Relaxed surfaces of RbYSe2 (R-3m)

Miller indices refer to the conventional cell with roughly a = 4.2 Å, c = 23.4 Å. A slab's termination, or an adsorbate's site, needn't be the most stable one. Unless it was free, the lattice is the bulk crystal's, which may come from another functional.

A (0001) slab (4 Rb, 8 Se and 4 Y atoms), relaxed in r2SCAN:
16
Lattice="4.2251 0 0 0 7.3181 0 0 0 31.7927" pbc="T T F"
Rb 0 0.005 8.313
Se 0 2.448 10.366
Se 2.113 6.085 10.359
Y 2.113 1.242 11.93
Y 0 4.851 11.919
Se 2.113 3.668 13.488
Se 0 7.304 13.478
Rb 0 2.427 15.902
Rb 2.113 6.11 15.89
Se 2.113 1.233 18.315
Se 0 4.87 18.305
Y 2.113 3.687 19.874
Y 0 7.296 19.863
Se 0 2.453 21.433
Se 2.113 6.09 21.427
Rb 2.113 1.215 23.479

A (0001) slab with O added as an adsorbate (1 O, 8 Rb, 16 Se and 8 Y atoms), relaxed in r2SCAN with the first 18 atoms held:
33
Lattice="4.2251 7.3181 0 -4.2251 7.3181 0 0 0 31.7927" pbc="T T F"
Rb 0 0.005 7.063
Rb 0 7.323 7.063
Se 0 2.448 9.116
Se -2.113 6.085 9.109
Se 2.113 6.085 9.109
Se 0 9.766 9.116
Y 0 4.851 10.669
Y -2.113 8.56 10.68
Y 2.113 8.56 10.68
Y 0 12.169 10.669
Se -2.113 3.668 12.238
Se 2.113 3.668 12.238
Se 0 7.304 12.228
Se 0 14.622 12.228
Rb -2.113 6.11 14.64
Rb 2.113 6.11 14.64
Rb 0 2.427 14.652
Rb 0 9.745 14.652
Se 0.076 4.815 16.985
Se -2.14 8.485 17.133
Se 2.058 8.628 17.068
Se 0.008 12.231 17.078
Y 0.015 7.213 18.601
Y 4.061 7.386 18.552
Y -2.09 10.977 18.62
Y -2.085 3.876 18.732
O -1.376 5.832 19.613
Se -0.02 2.501 20.197
Se 2.11 6.062 20.236
Se -0.022 9.66 20.16
Se -2.963 5.911 20.607
Rb 2.114 8.55 22.242
Rb -2.138 8.654 22.269

A (0001) slab with O added as an adsorbate (1 O, 8 Rb, 16 Se and 8 Y atoms), relaxed in r2SCAN with the first 18 atoms held:
33
Lattice="4.2251 7.3181 0 -4.2251 7.3181 0 0 0 31.7927" pbc="T T F"
Rb 0 0.005 7.063
Rb 0 7.323 7.063
Se 0 2.448 9.116
Se -2.113 6.085 9.109
Se 2.113 6.085 9.109
Se 0 9.766 9.116
Y 0 4.851 10.669
Y -2.113 8.56 10.68
Y 2.113 8.56 10.68
Y 0 12.169 10.669
Se -2.113 3.668 12.238
Se 2.113 3.668 12.238
Se 0 7.304 12.228
Se 0 14.622 12.228
Rb -2.113 6.11 14.64
Rb 2.113 6.11 14.64
Rb 0 2.427 14.652
Rb 0 9.745 14.652
Se 2.115 8.541 17.023
Se 0.005 12.19 16.998
Se -0.023 4.926 17.106
Se -2.089 8.5 17.125
Y 2.117 10.936 18.544
Y 2.125 3.695 18.607
Y 4.171 7.313 18.564
Y 0.032 7.33 18.741
Se 0 2.447 20.14
Se 2.215 6.057 20.163
Se 0.051 9.924 20.17
Se -2.563 5.807 20.479
O -1.051 6.851 20.503
Rb 2.099 8.507 22.205
Rb -2.064 8.558 22.191

A (0001) slab with O added as an adsorbate (1 O, 8 Rb, 16 Se and 8 Y atoms), relaxed in r2SCAN with the first 18 atoms held:
33
Lattice="4.2251 7.3181 0 -4.2251 7.3181 0 0 0 31.7927" pbc="T T F"
Rb 0 0.005 7.063
Rb 0 7.323 7.063
Se 0 2.448 9.116
Se -2.113 6.085 9.109
Se 2.113 6.085 9.109
Se 0 9.766 9.116
Y 0 4.851 10.669
Y -2.113 8.56 10.68
Y 2.113 8.56 10.68
Y 0 12.169 10.669
Se -2.113 3.668 12.238
Se 2.113 3.668 12.238
Se 0 7.304 12.228
Se 0 14.622 12.228
Rb -2.113 6.11 14.64
Rb 2.113 6.11 14.64
Rb 0 2.427 14.652
Rb 0 9.745 14.652
Se -0.002 12.189 17.004
Se 0 4.843 17.066
Se -2.14 8.56 17.085
Se 2.147 8.564 17.087
Y 0.004 7.293 18.613
Y -2.055 11.029 18.625
Y 2.05 11.032 18.614
Y 0 14.541 18.62
Se -0.008 2.444 20.159
Se -2.11 6.083 20.153
Se 2.112 6.08 20.158
Se 0 9.765 20.156
O -0.001 2.426 21.947
Rb -2.031 8.478 22.368
Rb 2.025 8.463 22.354

A (0001) slab (8 Rb, 16 Se and 8 Y atoms), relaxed in r2SCAN with the first 18 atoms held:
32
Lattice="4.2251 7.3181 0 -4.2251 7.3181 0 0 0 31.7927" pbc="T T F"
Rb 0 0.005 7.063
Rb 0 7.323 7.063
Se 0 2.448 9.116
Se -2.113 6.085 9.109
Se 2.113 6.085 9.109
Se 0 9.766 9.116
Y 0 4.851 10.669
Y -2.113 8.56 10.68
Y 2.113 8.56 10.68
Y 0 12.169 10.669
Se -2.113 3.668 12.238
Se 2.113 3.668 12.238
Se 0 7.304 12.228
Se 0 14.622 12.228
Rb -2.113 6.11 14.64
Rb 2.113 6.11 14.64
Rb 0 2.427 14.652
Rb 0 9.745 14.652
Se -0.014 4.861 17.054
Se -2.126 8.543 17.067
Se 2.1 8.542 17.066
Se -0.014 12.179 17.055
Y 2.096 3.678 18.625
Y -0.013 7.286 18.609
Y 2.098 10.996 18.624
Y -0.013 14.602 18.614
Se -0.016 2.442 20.184
Se -2.126 6.078 20.177
Se 2.098 6.081 20.174
Se -0.018 9.762 20.181
Rb -2.134 8.513 22.227
Rb 2.087 8.519 22.223
